Relaxed surfaces of NdOCl (P4/nmm)

Miller indices refer to the conventional cell with roughly a = 4.0 Å, c = 6.8 Å. A slab's termination, or an adsorbate's site, needn't be the most stable one. Unless it was free, the lattice is the bulk crystal's, which may come from another functional.

A (001) slab (4 Cl, 4 Nd and 4 O atoms), relaxed in RPBE:
12
Lattice="4.1144 0 0 0 4.1144 0 0 0 27.7138" pbc="T T F"
Cl 3.086 3.086 7.685
Nd 1.029 1.029 9.182
O 3.086 1.029 10.363
O 1.029 3.086 10.363
Nd 3.086 3.086 11.546
Cl 1.029 1.029 12.953
Cl 3.086 3.086 14.761
Nd 1.029 1.029 16.168
O 3.086 1.029 17.35
O 1.029 3.086 17.35
Nd 3.086 3.086 18.532
Cl 1.029 1.029 20.029

A (001) slab with H2O added as an adsorbate (8 Cl, 2 H, 8 Nd and 9 O atoms), relaxed in RPBE with the first 16 atoms held:
27
Lattice="4.1144 4.1144 0 -4.1144 4.1144 0 0 0 27.7138" pbc="T T F"
Cl -1.029 3.086 6.435
Cl 3.086 3.086 6.435
Nd 1.029 1.029 7.932
Nd 1.029 5.143 7.932
O -1.029 1.029 9.113
O -3.086 3.086 9.113
O 1.029 3.086 9.113
O -1.029 5.143 9.113
Nd -1.029 3.086 10.296
Nd 3.086 3.086 10.296
Cl 1.029 1.029 11.703
Cl 1.029 5.143 11.703
Cl -1.029 3.086 13.511
Cl 3.086 3.086 13.511
Nd 1.029 1.029 14.918
Nd 1.029 5.143 14.918
O -1.029 1.03 16.104
O -3.083 3.086 16.108
O 1.028 3.087 16.097
O -1.029 5.142 16.102
Nd -1.021 3.086 17.25
Nd -1.025 7.2 17.321
Cl 0.981 1.051 18.769
Cl 0.975 5.141 18.771
O 2.986 3.102 20.036
H 2.417 3.871 20.231
H -1.693 6.448 20.242
